Relaxed point defects in Si3N4 (P31c)

Each is one defect in a periodic cell, named by the atoms that it adds and removes. Nearby atoms may have rearranged, and its site needn't be the most stable one. Unless it was free, the lattice is the bulk crystal's, which may come from another functional.

Cr in place of one Si atom (CrN48Si35, atomic moments summing to 1.8 μB), loosely relaxed in r2SCAN:
84
Lattice="3.8762 -6.7138 5.6191 -7.7524 0 5.6191 -3.8762 -6.7138 -5.6191" pbc="T T T"
N -3.878 -6.721 -3.984
N -2.673 -8.857 -2.615
N -6.336 -6.69 -2.592
N -2.61 -4.602 -2.604
N -1.701 -11.197 -1.4
N -5.029 -9.338 -1.287
N -8.792 -6.373 -1.265
N -1.022 -6.372 -1.283
N -1.159 -2.624 -1.282
Si -3.545 -8.425 -1.173
N -3.876 -6.711 -1.181
Si -5.508 -6.133 -1.167
Si -2.563 -5.586 -1.173
N -5.595 -4.397 -1.247
Cr -1.203 -10.066 -0.034
Si -6.177 -9.596 -0.012
Si -7.976 -7.251 -0.003
Si -0.222 -7.195 0.004
Si -5.23 -3.263 0.007
Si -2.309 -2.888 -0.005
N -2.619 -8.805 0.207
N -6.331 -6.731 0.217
N -2.676 -4.574 0.209
N -5.572 -9.024 1.528
N -8.787 -7.003 1.527
N -1.038 -7.001 1.527
N -5.029 -4.082 1.532
N -1.694 -2.312 1.526
N -1.156 -10.836 1.642
Si -10.312 -7.838 1.631
Si -2.557 -7.841 1.625
Si -5.507 -7.29 1.639
N -3.879 -6.711 1.642
Si -3.564 -5.011 1.636
Si -1.637 -0.579 1.639
Si 0.303 -11.74 1.669
N -3.885 -11.184 2.497
N -7.745 -4.468 2.476
N -0.017 -4.485 2.458
Si -4.102 -12.866 2.813
Si -2.329 -10.525 2.845
Si -5.235 -10.154 2.797
Si -7.97 -6.153 2.802
Si -0.229 -6.168 2.806
Si -6.176 -3.813 2.796
Si 1.55 -3.83 2.756
Si -9.092 -3.437 2.803
Si -1.354 -3.442 2.799
N -6.521 -11.306 3.012
N -2.666 -8.836 3.029
N 1.391 -6.76 3.014
N -6.329 -6.688 3.025
N -2.637 -4.596 3.022
N -6.545 -2.129 3.017
N -5.013 -9.346 4.334
N -1.029 -6.397 4.343
N -5.56 -4.385 4.322
Si -6.469 -12.3 4.429
Si -3.555 -8.401 4.447
Si 2.233 -6.186 4.413
Si -5.504 -6.116 4.444
Si -2.561 -5.583 4.445
Si -7.436 -1.71 4.444
N -3.879 -6.705 4.452
N -0.004 -8.945 5.304
N -7.666 -8.843 5.256
N -3.872 -2.221 5.289
Si -6.153 -9.578 5.604
Si -0.225 -7.257 5.619
Si -5.219 -3.26 5.594
N -6.684 -11.241 5.793
N -2.63 -8.812 5.835
N -6.324 -6.676 5.845
N 1.423 -6.738 5.828
N -2.672 -4.569 5.826
N -6.501 -2.109 5.823
N -5.544 -9.03 7.134
N -5.04 -4.083 7.115
Si -5.51 -7.289 7.245
N -1.029 -7.009 7.155
Si -3.575 -5.001 7.244
Si -2.562 -7.823 7.258
N -3.882 -6.704 7.261
N -3.881 -6.732 10.06

Cr in place of one Si atom (CrN48Si35, charge -2, atomic moments summing to 3.3 μB), loosely relaxed in r2SCAN:
84
Lattice="3.8762 -6.7138 5.6191 -7.7524 0 5.6191 -3.8762 -6.7138 -5.6191" pbc="T T T"
N -3.854 -6.752 -3.986
N -2.689 -8.875 -2.607
N -6.358 -6.731 -2.563
N -2.608 -4.596 -2.595
N -5.03 -9.335 -1.28
N -8.799 -6.39 -1.252
N -1.025 -6.344 -1.27
N -1.152 -2.64 -1.278
Si -3.546 -8.401 -1.158
N -3.895 -6.678 -1.199
Si -5.521 -6.122 -1.159
Si -2.567 -5.574 -1.167
N -5.653 -4.394 -1.181
Cr -1.264 -10.051 0.008
Si -6.168 -9.596 -0.001
Si -7.971 -7.256 0.007
Si -0.207 -7.235 -0.015
Si -5.243 -3.26 0.03
Si -2.307 -2.883 0.004
N -2.702 -8.692 0.232
N -6.329 -6.737 0.234
N -2.683 -4.568 0.225
N -5.588 -9.023 1.549
N -8.772 -7.035 1.544
N -1.033 -6.995 1.523
N -1.685 -2.314 1.534
Si -10.306 -7.864 1.645
Si -2.558 -7.826 1.632
N -5.024 -4.064 1.556
Si -1.626 -0.562 1.65
Si 0.278 -11.749 1.68
Si -5.503 -7.285 1.659
N -3.891 -6.681 1.692
Si -3.563 -4.999 1.658
N -1.218 -11.052 1.752
N -3.893 -11.188 2.524
N -7.743 -4.472 2.475
N -0.004 -4.499 2.466
Si -4.106 -12.867 2.832
Si -5.233 -10.157 2.82
Si -7.975 -6.158 2.819
Si -0.216 -6.188 2.804
Si 1.582 -3.853 2.784
Si -6.181 -3.817 2.804
Si -9.102 -3.44 2.788
Si -1.328 -3.445 2.808
Si -2.316 -10.545 2.862
N -6.511 -11.318 3.028
N -2.652 -8.837 3.041
N 1.36 -6.861 3.032
N -6.324 -6.667 3.037
N -2.628 -4.587 3.039
N -6.545 -2.133 3.024
N 2.26 -4.585 4.106
N -4.99 -9.357 4.346
N -5.549 -4.382 4.321
N -1.027 -6.401 4.352
Si 2.235 -6.202 4.391
Si -6.481 -12.295 4.466
Si -3.551 -8.41 4.452
N -3.873 -6.705 4.472
Si -5.502 -6.114 4.466
Si -2.554 -5.583 4.458
Si -7.433 -1.72 4.455
N -7.607 -8.783 5.099
N -0.01 -8.951 5.319
N -3.861 -2.221 5.28
Si -6.203 -9.567 5.582
Si -0.218 -7.259 5.628
Si -5.205 -3.258 5.59
N -6.611 -11.261 5.84
N 1.429 -6.765 5.828
N -2.666 -4.571 5.842
N -6.488 -2.122 5.823
N -2.629 -8.797 5.854
N -6.32 -6.625 5.875
N -5.54 -9.034 7.121
N -5.028 -4.061 7.1
Si -5.525 -7.301 7.25
N -1.032 -7.007 7.164
Si -2.569 -7.812 7.273
N -3.892 -6.699 7.282
Si -3.585 -4.992 7.271
N -3.871 -6.758 10.075

Cr in place of one Si atom (CrN48Si35, charge -4, atomic moments summing to 3.2 μB), loosely relaxed in r2SCAN:
84
Lattice="3.8762 -6.7138 5.6191 -7.7524 0 5.6191 -3.8762 -6.7138 -5.6191" pbc="T T T"
N -3.871 -6.748 -3.977
N -2.656 -8.874 -2.612
N -6.336 -6.743 -2.588
N -2.616 -4.644 -2.593
N -1.598 -11.128 -1.319
N -5.093 -9.309 -1.328
N -8.782 -6.391 -1.288
N -1.033 -6.423 -1.261
N -1.163 -2.61 -1.281
N -3.846 -6.802 -1.188
N -5.434 -4.584 -1.236
Si -3.542 -8.5 -1.142
Si -5.478 -6.256 -1.126
Si -2.576 -5.631 -1.136
Si -6.242 -9.595 -0.059
Si -1.386 -10.003 0.023
Si -8.005 -7.278 -0.02
Si -2.33 -2.877 -0.014
Si -0.249 -7.27 0.074
N -2.72 -9.035 0.176
N -6.39 -6.788 0.212
N -2.663 -4.549 0.189
N -5.064 -3.909 1.448
N -1.133 -10.906 1.51
N -5.74 -9.031 1.472
N -8.8 -7.035 1.525
N -4.063 -6.528 1.547
N -1.668 -2.314 1.501
Si 0.335 -11.769 1.632
Si -10.319 -7.867 1.641
N -0.967 -6.982 1.552
Si -3.667 -4.935 1.58
Si -1.633 -0.585 1.64
Si -5.511 -7.312 1.661
Cr -2.785 -8.009 2.045
N -3.789 -11.151 2.533
N -7.764 -4.479 2.488
N 0.014 -4.459 2.516
Si -6.179 -3.777 2.73
Si -4.081 -12.828 2.813
Si -5.036 -9.933 2.792
Si -7.99 -6.178 2.826
Si -0.22 -6.171 2.787
Si 1.595 -3.836 2.806
Si -9.114 -3.452 2.818
Si -1.365 -3.447 2.784
Si -2.164 -10.623 2.886
N -6.409 -11.271 2.985
N -6.386 -6.741 3.049
N 1.449 -6.67 3.033
N -2.669 -4.559 2.98
N -6.563 -2.101 3.03
N -2.064 -9.11 3.606
Si -3.577 -8.429 4.276
N -5.611 -4.397 4.294
Si -6.414 -12.251 4.405
N -5.065 -9.371 4.447
N -1.008 -6.328 4.355
Si -5.517 -6.143 4.426
Si 2.276 -6.122 4.441
Si -2.59 -5.584 4.386
Si -7.445 -1.688 4.443
N -3.899 -6.669 4.478
N -3.944 -2.241 5.21
Si -1.458 -9.822 5.339
N 0.026 -8.876 5.302
N -7.774 -8.965 5.354
Si -0.217 -7.209 5.615
Si -5.255 -3.29 5.576
Si -6.208 -9.612 5.663
N -6.526 -11.316 5.846
N -6.321 -6.737 5.827
N 1.444 -6.698 5.839
N -2.699 -4.563 5.779
N -6.532 -2.131 5.829
N -2.738 -8.75 5.871
N -5.023 -4.076 7.124
N -5.601 -9.018 7.2
Si -2.573 -7.802 7.248
N -1.026 -6.968 7.153
Si -5.501 -7.271 7.253
N -3.876 -6.662 7.298
Si -3.512 -4.965 7.256
N -3.849 -6.698 10.081

Cr in place of one Si atom (CrN48Si35, charge -3, atomic moments summing to 3.7 μB), loosely relaxed in r2SCAN:
84
Lattice="3.8762 -6.7138 5.6191 -7.7524 0 5.6191 -3.8762 -6.7138 -5.6191" pbc="T T T"
N -3.87 -6.73 -3.987
N -2.659 -8.862 -2.619
N -6.327 -6.721 -2.593
N -2.615 -4.633 -2.596
N -1.59 -11.131 -1.315
N -5.095 -9.297 -1.323
N -8.787 -6.405 -1.295
N -1.031 -6.413 -1.268
N -1.173 -2.607 -1.29
Si -3.544 -8.482 -1.153
N -3.851 -6.778 -1.188
N -5.481 -4.535 -1.227
Si -5.479 -6.226 -1.132
Si -2.569 -5.622 -1.138
Si -5.302 -3.178 -0.137
Si -1.38 -9.99 0.016
Si -6.218 -9.599 -0.042
Si -8.011 -7.286 -0.02
Si -0.225 -7.262 0.046
Si -2.334 -2.875 -0.02
N -2.714 -9.029 0.149
N -6.394 -6.792 0.197
N -2.674 -4.545 0.193
N -1.138 -10.868 1.528
N -5.672 -9.037 1.505
N -8.803 -7.023 1.519
N -0.913 -6.957 1.523
N -5.046 -3.909 1.494
N -1.678 -2.308 1.501
Si 0.331 -11.745 1.632
Si -10.32 -7.856 1.638
Si -5.54 -7.288 1.641
N -4.104 -6.497 1.564
Si -3.644 -4.933 1.602
Si -1.628 -0.578 1.635
Cr -2.739 -7.905 1.939
N -3.828 -11.161 2.525
N -7.756 -4.474 2.49
N 0.017 -4.45 2.529
Si -4.074 -12.848 2.811
Si -5.181 -10.1 2.786
Si -7.995 -6.171 2.821
Si -0.202 -6.163 2.78
Si -6.18 -3.785 2.765
Si 1.594 -3.826 2.816
Si -9.112 -3.449 2.805
Si -1.36 -3.437 2.79
Si -2.21 -10.581 2.881
N -6.465 -11.303 2.996
N -6.392 -6.744 3.042
N 1.459 -6.675 3.028
N -2.659 -4.557 2.995
N -6.55 -2.11 3.059
N -2.246 -9.044 3.515
N -5.037 -9.332 4.347
N -0.995 -6.338 4.349
N -5.587 -4.412 4.304
Si -6.427 -12.285 4.428
Si -3.526 -8.426 4.429
Si -5.502 -6.158 4.41
Si 2.273 -6.123 4.44
Si -2.565 -5.591 4.385
N -3.873 -6.704 4.462
Si -7.452 -1.699 4.458
N -7.76 -8.959 5.32
N -0.001 -8.895 5.285
N -3.929 -2.253 5.253
Si -6.189 -9.593 5.614
Si -0.216 -7.219 5.608
Si -5.253 -3.298 5.59
N -6.517 -11.298 5.831
N -6.289 -6.757 5.805
N 1.439 -6.71 5.832
N -2.686 -4.576 5.791
N -6.528 -2.135 5.834
N -2.719 -8.802 5.929
N -5.031 -4.093 7.129
N -5.573 -9.027 7.16
Si -5.502 -7.283 7.248
N -1.019 -6.987 7.155
Si -3.544 -4.995 7.237
Si -2.556 -7.813 7.291
N -3.869 -6.688 7.29
N -3.855 -6.712 10.087

Cr in place of one Si atom (CrN48Si35, charge -1, atomic moments summing to 2.6 μB), loosely relaxed in r2SCAN:
84
Lattice="3.8762 -6.7138 5.6191 -7.7524 0 5.6191 -3.8762 -6.7138 -5.6191" pbc="T T T"
N -3.868 -6.739 -3.987
N -2.678 -8.868 -2.614
N -6.352 -6.721 -2.575
N -2.614 -4.596 -2.612
N -1.745 -11.25 -1.413
N -5.026 -9.338 -1.285
N -8.803 -6.376 -1.256
N -1.02 -6.338 -1.281
N -1.159 -2.63 -1.284
Si -3.535 -8.417 -1.165
N -3.884 -6.697 -1.195
Si -5.515 -6.131 -1.166
Si -2.568 -5.575 -1.18
N -5.623 -4.4 -1.226
Cr -1.148 -10.048 -0.06
Si -6.172 -9.594 -0.011
Si -7.977 -7.251 0.002
Si -0.203 -7.177 -0.006
Si -5.238 -3.268 0.01
Si -2.311 -2.885 -0.003
N -2.61 -8.752 0.193
N -6.332 -6.733 0.225
N -2.683 -4.571 0.21
N -5.576 -9.023 1.534
N -8.783 -7.013 1.534
N -1.032 -6.992 1.521
N -5.028 -4.077 1.54
N -1.692 -2.318 1.53
Si -10.31 -7.851 1.637
Si -2.548 -7.841 1.608
Si -5.503 -7.288 1.646
Si -3.563 -5.01 1.64
Si -1.634 -0.578 1.646
Si 0.271 -11.742 1.671
N -1.207 -10.963 1.67
N -3.88 -6.705 1.652
N -0.019 -4.494 2.445
N -3.895 -11.193 2.504
N -7.744 -4.464 2.467
Si -4.106 -12.871 2.822
Si -2.322 -10.547 2.833
Si -5.232 -10.158 2.802
Si -0.223 -6.176 2.804
Si -7.971 -6.147 2.806
Si -6.178 -3.81 2.796
Si 1.553 -3.847 2.776
Si -9.099 -3.434 2.789
Si -1.342 -3.447 2.801
N -6.523 -11.305 3.016
N -2.655 -8.842 3.017
N 1.376 -6.807 3.021
N -6.324 -6.673 3.029
N -2.635 -4.593 3.026
N -6.547 -2.127 3.017
N -4.989 -9.355 4.331
N -1.026 -6.399 4.347
N -5.551 -4.377 4.317
Si -6.485 -12.292 4.441
Si -3.542 -8.406 4.434
Si 2.213 -6.193 4.413
Si -2.555 -5.583 4.447
Si -7.439 -1.709 4.445
N -3.873 -6.706 4.454
Si -5.497 -6.108 4.452
N -7.6 -8.757 5.163
N -0.011 -8.952 5.306
N -3.868 -2.22 5.288
Si -6.162 -9.551 5.584
Si -0.226 -7.265 5.624
Si -5.216 -3.259 5.596
N -6.691 -11.222 5.795
N -2.627 -8.805 5.836
N 1.421 -6.768 5.833
N -2.672 -4.568 5.828
N -6.497 -2.112 5.819
N -6.312 -6.612 5.87
N -5.534 -9.023 7.121
N -5.036 -4.073 7.117
Si -5.514 -7.284 7.247
N -1.033 -7.012 7.159
Si -2.567 -7.819 7.259
N -3.882 -6.699 7.267
Si -3.579 -4.995 7.251
N -3.889 -6.737 10.065

Cr in place of one Si atom (CrN96Si71, charge +2), relaxed in r2SCAN:
168
Lattice="0 13.4276 0 11.6287 6.7138 0 -3.8762 6.7138 -11.2382" pbc="T T T"
Si -2.262 10.534 -11.234
Cr 6.424 16.852 -11.224
Si 7.541 19.686 -11.231
N -2.739 8.872 -11.052
N 1.242 11.312 -11.023
N -2.446 13.429 -11.018
N 5.291 13.409 -11.018
N 1.211 15.565 -11.023
N -2.627 18.024 -11.024
N 5.142 18.004 -11.026
N 1.425 20.12 -11.022
N 5.085 22.275 -11.024
N 2.713 9.331 -9.71
N -1.703 11.117 -9.707
N 2.847 13.121 -9.706
N -1.16 16.046 -9.713
N 6.583 16.025 -9.676
N 2.211 17.828 -9.716
N -1.036 19.846 -9.714
N 6.729 19.838 -9.706
N 6.059 24.539 -9.711
Si 1.316 12.302 -9.597
Si 6.116 12.838 -9.592
Si -1.624 12.86 -9.591
N 0.003 13.428 -9.596
N 7.748 13.417 -9.6
Si 0.312 15.13 -9.601
Si 8.109 15.088 -9.591
Si -2.554 19.008 -9.599
Si 2.242 19.563 -9.598
N 3.883 20.138 -9.598
Si 4.187 21.855 -9.598
Si 5.204 19.051 -9.536
N -0.004 8.952 -8.751
N 3.863 15.663 -8.743
N 7.751 22.382 -8.748
Si -0.219 7.264 -8.436
Si 1.569 9.605 -8.432
Si -1.341 9.994 -8.421
Si 3.645 13.97 -8.425
Si -2.302 16.317 -8.437
Si 5.398 16.308 -8.368
Si 2.508 16.702 -8.429
Si 7.538 20.705 -8.412
Si 6.398 23.416 -8.43
N -2.628 8.831 -8.217
N 1.2 11.291 -8.215
N -2.455 13.449 -8.212
N 5.301 13.469 -8.218
N 1.238 15.544 -8.213
N -2.668 18.003 -8.213
N 5.087 18.001 -8.202
N 1.424 20.162 -8.215
N 5.122 22.253 -8.216
N -1.026 7.023 -6.905
N 2.185 9.03 -6.902
N -1.163 10.812 -6.896
N 6.591 10.81 -6.901
N 2.847 13.731 -6.896
N -1.689 15.744 -6.905
N 6.058 15.739 -6.879
N 2.716 17.522 -6.902
N 6.719 20.446 -6.898
Si 2.244 7.299 -6.789
Si 0.313 11.728 -6.787
Si 8.063 11.725 -6.792
N -0.002 13.428 -6.786
N 7.755 13.429 -6.788
Si -1.628 14.011 -6.788
Si 6.125 13.998 -6.781
Si 1.315 14.548 -6.79
Si 9.073 14.546 -6.781
Si 4.177 18.447 -6.768
N 3.875 20.145 -6.791
Si 5.191 21.27 -6.786
N 3.876 11.188 -5.934
N 0.003 17.909 -5.942
N 7.75 17.906 -5.933
Si -0.216 6.168 -5.63
Si 2.524 10.155 -5.624
Si 5.447 10.538 -5.624
Si 3.651 12.873 -5.618
Si -1.345 16.875 -5.64
Si 6.405 16.874 -5.605
Si 1.571 17.252 -5.623
Si 9.321 17.252 -5.621
Si 7.532 19.593 -5.622
N 1.424 6.695 -5.405
N 5.088 8.851 -5.401
N 1.245 11.314 -5.405
N 8.999 11.312 -5.408
N 5.297 13.401 -5.404
N 1.211 15.565 -5.408
N 8.955 15.565 -5.406
N 5.122 18.029 -5.399
N 9.174 20.125 -5.405
N -1.153 2.619 -4.104
N -1.025 6.413 -4.097
N 2.715 9.333 -4.093
N 6.069 11.109 -4.088
N 2.846 13.123 -4.086
N 6.59 16.048 -4.082
N 2.186 17.83 -4.093
N 9.94 17.826 -4.091
N 6.722 19.837 -4.091
Si 2.246 6.136 -3.982
N 3.875 6.716 -3.977
Si 4.186 8.417 -3.982
Si 1.317 12.305 -3.983
Si 9.074 12.32 -4.001
Si 6.12 12.845 -3.981
N -0.002 13.427 -3.976
N 7.751 13.429 -3.973
Si 0.319 15.123 -3.992
Si 8.062 15.132 -3.982
Si 5.189 19.023 -3.976
Si 10.002 19.556 -3.993
N 7.757 8.946 -3.108
N 0.001 8.954 -3.121
N 3.872 15.664 -3.121
Si 9.316 9.618 -2.873
Si 7.523 7.25 -2.81
Si -0.217 7.269 -2.827
Si 1.575 9.608 -2.817
Si 6.39 9.98 -2.818
Si 3.658 13.976 -2.815
Si 5.445 16.317 -2.809
Si 2.524 16.7 -2.825
Si 10.278 16.703 -2.814
N 1.419 6.73 -2.591
N 5.121 8.825 -2.594
N 1.211 11.293 -2.598
N 8.978 11.298 -2.605
N 5.3 13.444 -2.592
N 8.995 15.544 -2.598
N 1.232 15.551 -2.595
N 5.082 18.005 -2.595
N 9.169 20.148 -2.6
N 2.713 4.095 -1.285
N 6.722 7.017 -1.279
N 2.193 9.031 -1.286
N 9.945 9.005 -1.301
N 6.603 10.796 -1.276
N 2.848 13.745 -1.277
N 10.592 13.734 -1.287
N 6.067 15.74 -1.279
N 10.468 17.526 -1.281
Si 4.197 5.016 -1.172
N 3.877 6.713 -1.167
Si 9.997 7.213 -1.178
Si 2.256 7.303 -1.181
Si 5.192 7.836 -1.168
Si 0.322 11.711 -1.173
Si 8.039 11.734 -1.232
N 0.004 13.419 -1.168
N 7.756 13.422 -1.162
Si 6.113 14.011 -1.168
Si 1.314 14.542 -1.191
Si 9.062 14.564 -1.176
N 0.014 4.529 -0.303
N 3.88 11.194 -0.312
N 7.752 17.903 -0.317
Si 7.518 6.157 -0.001
Si 2.53 10.153 -0.007
Si 5.445 10.536 0.001
Si 3.654 12.881 -0.002
Si 6.4 16.869 -0.003
Si 9.322 17.249 -0.007

Cr in place of one Si atom (CrN96Si71, charge +1, atomic moments summing to 0.9 μB), relaxed in r2SCAN:
168
Lattice="0 13.4276 0 11.6287 6.7138 0 -3.8762 6.7138 -11.2382" pbc="T T T"
Si -2.266 10.543 -11.237
N -2.751 8.878 -11.05
N 1.245 11.31 -11.024
N -2.442 13.442 -11.015
N 5.298 13.404 -11.031
N 1.209 15.564 -11.023
N -2.627 18.022 -11.025
N 5.152 18.032 -11.022
N 1.424 20.117 -11.02
N 5.083 22.276 -11.025
N 2.717 9.332 -9.709
N -1.693 11.117 -9.706
N 2.847 13.116 -9.711
N -1.158 16.048 -9.713
N 6.576 16.018 -9.65
N 2.207 17.826 -9.715
N -1.034 19.846 -9.712
N 6.73 19.839 -9.71
N 6.061 24.54 -9.71
Si 1.315 12.303 -9.599
Si 6.118 12.843 -9.602
Si -1.626 12.86 -9.593
N 0.001 13.427 -9.595
N 7.75 13.425 -9.601
Si 0.312 15.129 -9.6
Si 8.082 15.109 -9.583
Si -2.558 19.014 -9.603
Si 5.201 19.039 -9.56
Si 2.247 19.562 -9.597
N 3.881 20.142 -9.593
Si 4.19 21.849 -9.598
N 0 8.952 -8.748
N 3.855 15.658 -8.739
N 7.753 22.379 -8.748
Si -0.221 7.264 -8.432
Si 1.574 9.604 -8.432
Si -1.342 9.99 -8.424
Si 3.647 13.966 -8.43
Si -2.302 16.319 -8.437
Si 5.401 16.303 -8.383
Si 2.509 16.701 -8.427
Si 7.537 20.699 -8.421
Si 6.401 23.415 -8.432
N -2.624 8.828 -8.216
N 1.201 11.29 -8.216
N -2.455 13.448 -8.211
N 5.3 13.459 -8.22
N 1.236 15.544 -8.212
N -2.668 18.006 -8.218
N 5.083 17.999 -8.208
N 1.421 20.16 -8.215
N 5.125 22.252 -8.215
N -1.027 7.019 -6.901
N 2.185 9.027 -6.901
N -1.162 10.808 -6.899
N 6.59 10.808 -6.901
N 2.844 13.728 -6.9
N -1.691 15.74 -6.907
N 6.047 15.736 -6.878
N 2.711 17.522 -6.899
N 6.72 20.441 -6.903
Si 2.243 7.294 -6.789
Si 0.312 11.726 -6.787
Si 8.064 11.723 -6.795
N -0.002 13.427 -6.785
N 7.751 13.427 -6.79
Si -1.63 14.007 -6.788
Si 6.119 13.999 -6.784
Si 1.314 14.548 -6.79
Si 9.071 14.544 -6.786
Si 4.179 18.442 -6.779
N 3.874 20.141 -6.787
Si 5.191 21.263 -6.788
N 3.874 11.188 -5.935
N -0.001 17.903 -5.94
N 7.748 17.898 -5.937
Si -0.22 6.161 -5.625
Si 2.523 10.153 -5.624
Si 5.445 10.535 -5.623
Si 3.65 12.873 -5.62
Si -1.352 16.87 -5.637
Si 6.397 16.869 -5.611
Si 1.567 17.249 -5.621
Si 9.321 17.246 -5.626
Si 7.527 19.585 -5.625
N 1.422 6.691 -5.404
N 5.084 8.847 -5.405
N 1.245 11.314 -5.405
N 8.996 11.313 -5.409
N 5.296 13.398 -5.403
N 1.206 15.561 -5.406
N 8.954 15.559 -5.407
N 5.114 18.024 -5.403
N 9.17 20.115 -5.41
N -1.168 2.611 -4.11
N -1.027 6.407 -4.092
N 2.714 9.329 -4.095
N 6.061 11.11 -4.089
N 2.847 13.121 -4.087
N 6.591 16.045 -4.086
N 2.185 17.824 -4.089
N 9.942 17.818 -4.098
N 6.717 19.829 -4.097
Si 2.244 6.131 -3.981
N 3.872 6.711 -3.977
Si 4.186 8.412 -3.983
Si 1.315 12.303 -3.98
Si 9.071 12.307 -3.991
Si 6.119 12.844 -3.978
N -0.005 13.423 -3.977
N 7.751 13.424 -3.974
Si 0.306 15.124 -3.99
Si 8.061 15.127 -3.982
Si 5.187 19.016 -3.98
Si 9.996 19.549 -3.994
N 7.735 8.937 -3.147
N 0 8.95 -3.126
N 3.877 15.663 -3.125
Si 9.299 9.591 -2.86
Si 7.521 7.248 -2.82
Si -0.218 7.266 -2.823
Si 1.574 9.603 -2.82
Si 6.391 9.976 -2.822
Si 3.654 13.977 -2.812
Si 5.449 16.316 -2.811
Si 2.525 16.694 -2.821
Si 10.277 16.698 -2.818
N 1.42 6.729 -2.591
N 5.113 8.826 -2.594
N 1.21 11.288 -2.597
N 8.967 11.282 -2.605
N 5.296 13.444 -2.591
N 1.235 15.543 -2.602
N 8.995 15.541 -2.598
N 5.085 18.003 -2.595
N 9.159 20.126 -2.608
N 2.725 4.085 -1.281
N 6.723 7.017 -1.283
N 2.193 9.032 -1.287
N 9.928 8.973 -1.349
N 6.606 10.79 -1.278
N 2.844 13.75 -1.271
N 10.594 13.745 -1.283
N 6.067 15.737 -1.28
N 10.468 17.517 -1.283
Si 4.199 5.015 -1.173
N 3.879 6.713 -1.168
Si 9.996 7.235 -1.197
Si 2.257 7.303 -1.18
Si 5.194 7.836 -1.17
Si 0.319 11.709 -1.172
Si 8.058 11.721 -1.205
N 0.002 13.41 -1.173
N 7.755 13.418 -1.166
Si 6.117 14.005 -1.168
Si 1.303 14.545 -1.189
Si 9.058 14.559 -1.175
N 0.054 4.552 -0.344
N 3.881 11.193 -0.313
N 7.751 17.901 -0.316
Si 7.526 6.16 -0.006
Cr 10.349 10.13 -0.012
Si 2.531 10.153 -0.007
Si 5.45 10.535 -0.002
Si 3.654 12.88 -0.002
Si 11.422 12.959 0
Si 6.401 16.865 -0.003
Si 9.323 17.251 -0.005
